Relaxed surfaces of La2NiIrO6 (P21/c)

Miller indices refer to the conventional cell with roughly a = 5.6 Å, b = 5.8 Å, c = 9.7 Å, beta = 124.8°. A slab's termination, or an adsorbate's site, needn't be the most stable one. Unless it was free, the lattice is the bulk crystal's, which may come from another functional.

A (011) slab with O2H added as an adsorbate (HIr8La16Ni8O50, net moment 5 μB), relaxed in r2SCAN+U with the first 22 atoms held:
83
Lattice="5.5144 9.6899 0 -11.1527 0 0 0 0 24.8494" pbc="T T F"
Ni -5.562 9.61 6.977
Ni -3.089 5.05 7.197
O 0.979 3.827 7.342
O -4.558 3.883 7.309
O -3.637 6.751 7.458
La -3.123 1.785 7.565
La -8.386 2.077 7.595
O 4.403 8.365 7.595
O -0.722 1.499 7.718
O -3.845 9.575 7.661
O 2.437 6.456 7.776
O -1.189 8.28 7.837
O 1.69 9.312 7.819
O -6.062 1.624 7.864
O -1.812 4.006 8.032
La -6.013 6.164 8
La 0.13 6.284 8.012
O -7.274 4.115 8.225
Ir -2.888 8.063 8.734
Ir -0.113 3.144 8.765
Ir 2.769 8.046 8.815
Ir -5.61 3.214 8.93
La -5.557 0.028 9.632
O -3.92 2.209 9.625
O -9.576 2.272 9.603
La 0.033 0.129 9.889
O 0.353 4.756 9.91
O -5.083 4.894 9.906
O -1.808 6.711 9.905
O 1.084 7.562 9.934
O -4.554 7.732 9.919
O -7.283 6.774 10.033
O -2.369 9.5 10.075
O 3.224 9.532 10.152
La -8.392 4.622 10.329
La -2.752 4.577 10.332
O -1.186 2.47 10.387
O -6.73 2.585 10.462
Ni -8.342 1.499 11.195
Ni -2.849 1.499 11.193
Ni -0.132 6.348 11.161
Ni -5.579 6.415 11.152
O -4.568 0.562 11.862
O -10.017 0.536 11.961
La 2.678 8.058 12.02
La -2.916 8.136 12.059
O -3.831 5.96 12.248
O -8.87 3.12 12.349
O -3.277 3.225 12.334
O -6.775 5.17 12.328
O 1.537 5.887 12.256
La -0.089 2.904 12.4
O -1.198 5.033 12.37
O -0.531 7.884 12.419
O -6.106 7.958 12.413
O -1.605 0.875 12.745
La -5.612 2.993 12.654
O -7.287 0.837 12.83
Ir -8.41 4.75 13.506
Ir -0.027 9.552 13.462
Ir -2.798 4.812 13.555
Ir -5.634 9.538 13.559
O 1.677 8.708 14.072
O -4.204 8.198 14.23
O 2.978 6.416 14.441
La -5.856 6.489 14.402
La 0.347 6.615 14.382
O -5.066 1.462 14.478
O -7.144 3.709 14.53
O -4.367 4.553 14.498
O 0.461 1.603 14.551
O -1.82 3.389 14.626
O -2.097 6.354 14.59
La -2.749 1.03 14.734
La -8.33 1.703 14.709
O 1.231 4.349 14.873
O 4.419 8.907 14.993
Ni -2.536 8.118 15.098
O -0.735 8.621 15.162
Ni -0.137 3.26 15.343
O -2.976 9.525 16.223
H -1.083 9.676 16.242
O -7.306 0.554 16.711

A (011) slab with O2H added as an adsorbate (HIr8La16Ni8O50, net moment 11.3 μB), relaxed in r2SCAN+U with the first 22 atoms held:
83
Lattice="5.5144 9.6899 0 -11.1527 0 0 0 0 24.8494" pbc="T T F"
Ni -5.562 9.61 6.977
Ni -3.089 5.05 7.197
O 0.979 3.827 7.342
O -4.558 3.883 7.309
O -3.637 6.751 7.458
La -3.123 1.785 7.565
La -8.386 2.077 7.595
O 4.403 8.365 7.595
O -0.722 1.499 7.718
O -3.845 9.575 7.661
O 2.437 6.456 7.776
O -1.189 8.28 7.837
O 1.69 9.312 7.819
O -6.062 1.624 7.864
O -1.812 4.006 8.032
La -6.013 6.164 8
La 0.13 6.284 8.012
O -7.274 4.115 8.225
Ir -2.888 8.063 8.734
Ir -0.113 3.144 8.765
Ir 2.769 8.046 8.815
Ir -5.61 3.214 8.93
La -5.555 0.038 9.639
O -3.917 2.208 9.623
O -9.577 2.26 9.572
La 0.028 0.144 9.881
O 0.353 4.77 9.898
O -5.079 4.898 9.905
O -1.828 6.7 9.899
O 1.081 7.562 9.932
O -4.544 7.723 9.914
O -7.272 6.781 10.043
O -2.381 9.508 10.061
O 3.231 9.543 10.14
La -8.404 4.64 10.315
O -1.169 2.488 10.412
La -2.756 4.562 10.377
O -6.717 2.572 10.456
Ni -8.361 1.519 11.178
Ni -2.841 1.508 11.202
Ni -0.132 6.327 11.156
Ni -5.573 6.396 11.165
O -4.511 0.504 11.847
O -10.04 0.558 11.94
La -2.936 8.136 12.031
La 2.678 8.077 12.015
O -8.911 3.188 12.195
O -3.337 3.209 12.325
O 1.56 5.924 12.276
O -1.206 5.02 12.437
O -6.767 5.15 12.408
O -3.875 5.97 12.372
O -0.581 7.856 12.367
O -6.085 7.96 12.414
La -0.065 2.906 12.47
La -5.704 2.96 12.725
O -7.306 0.81 12.778
O -1.633 0.837 12.77
Ir -0.05 9.521 13.392
Ir -8.459 4.681 13.524
Ir -2.837 4.704 13.62
Ir -5.606 9.578 13.555
O 1.62 8.632 14.088
O -3.997 8.492 14.191
La -5.839 6.515 14.33
La 0.26 6.59 14.333
O -5.096 1.405 14.474
O -7.388 3.423 14.527
O -4.457 4.482 14.532
O 3.009 6.277 14.543
O 0.603 1.549 14.612
O -1.844 3.249 14.662
O 1.022 4.375 14.688
La -2.796 0.965 14.754
O -2.133 6.146 14.789
La -8.177 1.243 14.907
O -1 8.757 14.984
O 4.446 8.882 14.966
Ni -0.134 3.134 15.383
Ni -2.652 7.846 15.443
H -1.098 9.489 16.525
O -2.997 9.292 16.731
O -7.256 0.271 17.122

A (011) slab with O2H added as an adsorbate (HIr8La16Ni8O50, net moment 7 μB), relaxed in r2SCAN+U with the first 22 atoms held:
83
Lattice="5.5144 9.6899 0 -11.1527 0 0 0 0 24.8494" pbc="T T F"
Ni -5.562 9.61 6.977
Ni -3.089 5.05 7.197
O 0.979 3.827 7.342
O -4.558 3.883 7.309
O -3.637 6.751 7.458
La -3.123 1.785 7.565
La -8.386 2.077 7.595
O 4.403 8.365 7.595
O -0.722 1.499 7.718
O -3.845 9.575 7.661
O 2.437 6.456 7.776
O -1.189 8.28 7.837
O 1.69 9.312 7.819
O -6.062 1.624 7.864
O -1.812 4.006 8.032
La -6.013 6.164 8
La 0.13 6.284 8.012
O -7.274 4.115 8.225
Ir -2.888 8.063 8.734
Ir -0.113 3.144 8.765
Ir 2.769 8.046 8.815
Ir -5.61 3.214 8.93
La -5.557 0.033 9.625
O -3.914 2.212 9.622
O -9.577 2.265 9.58
La 0.031 0.137 9.876
O 0.353 4.762 9.908
O -5.082 4.9 9.907
O -1.819 6.695 9.905
O 1.083 7.558 9.936
O -4.55 7.73 9.933
O -7.277 6.78 10.043
O -2.372 9.511 10.058
O 3.231 9.543 10.138
La -8.401 4.639 10.317
O -1.172 2.488 10.413
La -2.76 4.563 10.363
O -6.721 2.575 10.453
Ni -8.36 1.514 11.175
Ni -2.839 1.509 11.198
Ni -0.134 6.332 11.158
Ni -5.578 6.403 11.163
O -4.515 0.513 11.845
O -10.04 0.565 11.941
La -2.926 8.138 12.023
La 2.666 8.077 12.006
O -8.89 3.18 12.215
O -3.346 3.218 12.333
O 1.545 5.915 12.28
La -0.046 2.906 12.447
O -1.234 5.016 12.433
O -6.76 5.165 12.406
O -3.857 5.971 12.367
O -0.57 7.858 12.385
O -6.099 7.966 12.412
La -5.705 2.961 12.697
O -7.308 0.811 12.782
O -1.628 0.852 12.764
Ir -0.048 9.533 13.398
Ir -8.452 4.697 13.526
Ir -5.611 9.581 13.549
Ir -2.828 4.72 13.619
O 1.628 8.653 14.089
O -4.025 8.457 14.185
La -5.858 6.544 14.336
La 0.28 6.611 14.354
O -5.09 1.431 14.464
O -7.349 3.469 14.531
O -4.415 4.516 14.544
O 2.995 6.313 14.53
O 0.588 1.562 14.6
O -1.839 3.276 14.648
La -2.792 0.979 14.742
O 1.047 4.385 14.717
O -2.112 6.176 14.778
La -8.191 1.308 14.886
O -0.98 8.776 15.002
O 4.441 8.892 14.967
Ni -0.133 3.157 15.371
Ni -2.647 7.891 15.43
H -1.098 9.554 16.491
O -2.997 9.362 16.707
O -7.259 0.35 17.081

A (011) slab with O2H added as an adsorbate (HIr8La16Ni8O50, net moment 11 μB), relaxed in r2SCAN+U with the first 22 atoms held:
83
Lattice="5.5144 9.6899 0 -11.1527 0 0 0 0 24.8494" pbc="T T F"
Ni -5.562 9.61 6.977
Ni -3.089 5.05 7.197
O 0.979 3.827 7.342
O -4.558 3.883 7.309
O -3.637 6.751 7.458
La -3.123 1.785 7.565
La -8.386 2.077 7.595
O 4.403 8.365 7.595
O -0.722 1.499 7.718
O -3.845 9.575 7.661
O 2.437 6.456 7.776
O -1.189 8.28 7.837
O 1.69 9.312 7.819
O -6.062 1.624 7.864
O -1.812 4.006 8.032
La -6.013 6.164 8
La 0.13 6.284 8.012
O -7.274 4.115 8.225
Ir -2.888 8.063 8.734
Ir -0.113 3.144 8.765
Ir 2.769 8.046 8.815
Ir -5.61 3.214 8.93
La -5.546 0.029 9.634
O -3.926 2.189 9.628
O -9.578 2.264 9.564
La 0.005 0.133 9.855
O 0.351 4.765 9.903
O -5.087 4.9 9.921
O -1.823 6.692 9.901
O 1.087 7.554 9.94
O -4.553 7.727 9.941
O -2.366 9.52 10.045
O -7.27 6.795 10.054
O 3.21 9.528 10.16
La -8.405 4.658 10.308
O -1.18 2.476 10.413
O -6.727 2.571 10.437
La -2.758 4.55 10.357
Ni -8.385 1.532 11.14
Ni -2.847 1.49 11.211
Ni -0.136 6.323 11.165
Ni -5.579 6.398 11.202
O -4.513 0.466 11.903
O -10.073 0.584 11.888
La -2.93 8.137 11.972
La 2.694 8.056 12.044
O -8.907 3.205 12.178
O -3.356 3.178 12.31
O 1.536 5.932 12.296
O -1.262 4.999 12.385
O -6.788 5.141 12.386
O -3.862 5.973 12.439
O -0.601 7.843 12.397
La -0.045 2.898 12.459
O -6.07 7.926 12.507
O -7.278 0.878 12.72
La -5.72 2.98 12.665
O -1.64 0.76 12.778
Ir -0.102 9.519 13.429
Ir -8.478 4.695 13.523
Ir -2.821 4.661 13.613
Ir -5.549 9.611 13.552
O 1.581 8.648 14.134
O -3.792 8.855 14.11
La 0.247 6.628 14.386
O -5.16 1.43 14.49
O -7.389 3.426 14.513
O -4.39 4.425 14.55
La -5.876 6.496 14.457
O 0.709 1.568 14.614
O -1.768 3.198 14.575
O 2.978 6.294 14.565
La -2.834 0.981 14.72
O 0.993 4.415 14.682
La -8.032 1.213 14.841
O -2.083 6.068 14.771
O -1.171 8.789 15.019
O 4.553 8.96 15.054
Ni -0.071 3.107 15.386
Ni -2.829 7.713 15.36
H -5.355 8.897 16.288
O -4.412 7.23 16.358
O -4.602 8.597 16.865
